Relaxed structures: Im-3m Fe(110) on P3121 Te(10-10)

9 cells of Fe(110) on 2 of Te(10-10), with [1-11] along [1-21-3]; the film is strained by +4.3% and −1.8% in the plane and −1.4% along its normal. The learned potential PET-MAD placed the film on the substrate, for up to three pairs of terminations. DFT then relaxed up to 6 Å on each side of the interface, with the rest of the substrate held and the rest of the film rigid, and the same atoms of each slab alone.

The interface (Fe54Te36), relaxed in r2SCAN+rVV10:
90
Lattice="4.4666 5.9503 0 -4.4666 5.9503 0 0 0 48" pbc="T T F"
Te -1.718 5.838 7.246
Te 2.749 5.838 7.246
Te 1.069 1.902 8.159
Te 1.069 7.852 8.159
Te -1.65 3.876 9.271
Te 2.817 3.876 9.271
Te -3.894 5.936 11.167
Te 0.573 5.936 11.167
Te -1.185 1.983 12.18
Te -1.185 7.934 12.18
Te 0.592 3.967 13.206
Te 0.592 9.917 13.206
Te -1.641 5.95 15.022
Te 2.826 5.95 15.022
Te 1.048 1.983 16.048
Te 1.048 7.934 16.048
Te -1.641 3.967 17.075
Te 2.826 3.967 17.075
Te -3.874 5.95 18.89
Te 0.592 5.95 18.89
Te -1.185 1.983 19.916
Te -1.185 7.934 19.916
Te 0.592 3.967 20.943
Te 0.592 9.917 20.943
Te -1.641 5.95 22.759
Te 2.826 5.95 22.759
Te 1.048 1.983 23.785
Te 1.048 7.934 23.785
Te 3.156 4.333 24.89
Te -1.282 4.364 24.912
Te 0.336 0.679 26.067
Te 0.438 6.681 26.088
Te -1.959 2.802 28.623
Te 0.924 4.254 28.597
Te -0.321 10.334 28.601
Te -1.893 7.107 28.81
Fe 2.547 3.426 30.633
Fe -0.463 3.431 30.732
Fe 1.032 9.38 30.736
Fe 0.977 1.443 30.824
Fe -1.952 5.397 30.783
Fe 1.061 5.411 30.839
Fe 2.519 7.391 30.787
Fe 4.003 5.431 30.872
Fe -0.365 7.369 30.853
Fe -0.443 1.465 32.812
Fe -1.935 3.436 32.762
Fe 1.052 3.452 32.751
Fe -3.416 5.426 32.815
Fe -0.451 5.424 32.811
Fe 2.53 5.434 32.822
Fe -1.938 7.417 32.785
Fe 1.042 7.415 32.818
Fe -0.457 9.401 32.76
Fe 1.048 1.474 34.789
Fe -0.445 3.453 34.773
Fe 2.531 3.451 34.778
Fe -1.934 5.434 34.798
Fe 1.043 5.436 34.795
Fe 4.02 5.437 34.796
Fe -0.451 7.423 34.791
Fe 2.533 7.424 34.8
Fe 1.042 9.403 34.777
Fe -0.446 1.473 36.78
Fe -1.935 3.456 36.78
Fe 1.043 3.456 36.78
Fe -3.424 5.44 36.78
Fe -0.446 5.44 36.78
Fe 2.531 5.44 36.78
Fe -1.935 7.423 36.78
Fe 1.043 7.423 36.78
Fe -0.446 9.407 36.78
Fe 1.043 1.473 38.77
Fe -0.446 3.456 38.77
Fe 2.531 3.456 38.77
Fe -1.935 5.44 38.77
Fe 1.043 5.44 38.77
Fe 4.02 5.44 38.77
Fe -0.446 7.423 38.77
Fe 2.531 7.423 38.77
Fe 1.043 9.407 38.77
Fe -0.446 1.473 40.761
Fe -1.935 3.456 40.761
Fe 1.043 3.456 40.761
Fe -3.424 5.44 40.761
Fe -0.446 5.44 40.761
Fe 2.531 5.44 40.761
Fe -1.935 7.423 40.761
Fe 1.043 7.423 40.761
Fe -0.446 9.407 40.761

The strained slab of Im-3m Fe(110) alone (Fe54), relaxed in r2SCAN+rVV10:
54
Lattice="4.4666 5.9503 0 -4.4666 5.9503 0 0 0 23.04" pbc="T T F"
Fe 1.042 1.482 6.557
Fe -0.447 3.466 6.557
Fe 2.53 3.466 6.557
Fe -1.936 5.449 6.557
Fe 1.042 5.449 6.557
Fe 4.019 5.449 6.557
Fe -0.447 7.433 6.557
Fe 2.53 7.433 6.557
Fe 1.042 9.416 6.557
Fe -0.447 1.482 8.524
Fe -1.936 3.466 8.524
Fe 1.042 3.466 8.524
Fe -3.425 5.449 8.524
Fe -0.447 5.449 8.524
Fe 2.53 5.449 8.524
Fe -1.936 7.433 8.524
Fe 1.041 7.433 8.524
Fe -0.447 9.416 8.524
Fe 1.041 1.482 10.523
Fe -0.447 3.466 10.523
Fe 2.53 3.466 10.523
Fe -1.936 5.449 10.523
Fe 1.042 5.449 10.523
Fe 4.019 5.449 10.523
Fe -0.447 7.433 10.523
Fe 2.53 7.433 10.523
Fe 1.042 9.416 10.523
Fe -0.447 1.482 12.515
Fe -1.936 3.466 12.515
Fe 1.042 3.466 12.515
Fe -3.425 5.449 12.515
Fe -0.447 5.449 12.515
Fe 2.53 5.449 12.515
Fe -1.936 7.433 12.515
Fe 1.041 7.433 12.515
Fe -0.447 9.416 12.515
Fe 1.042 1.482 14.506
Fe -0.447 3.466 14.506
Fe 2.53 3.466 14.506
Fe -1.936 5.449 14.506
Fe 1.042 5.449 14.506
Fe 4.019 5.449 14.506
Fe -0.447 7.433 14.506
Fe 2.53 7.433 14.506
Fe 1.041 9.416 14.506
Fe -0.447 1.482 16.496
Fe -1.936 3.466 16.496
Fe 1.042 3.466 16.496
Fe -3.425 5.449 16.496
Fe -0.447 5.449 16.496
Fe 2.53 5.449 16.496
Fe -1.936 7.433 16.496
Fe 1.041 7.433 16.496
Fe -0.447 9.416 16.496
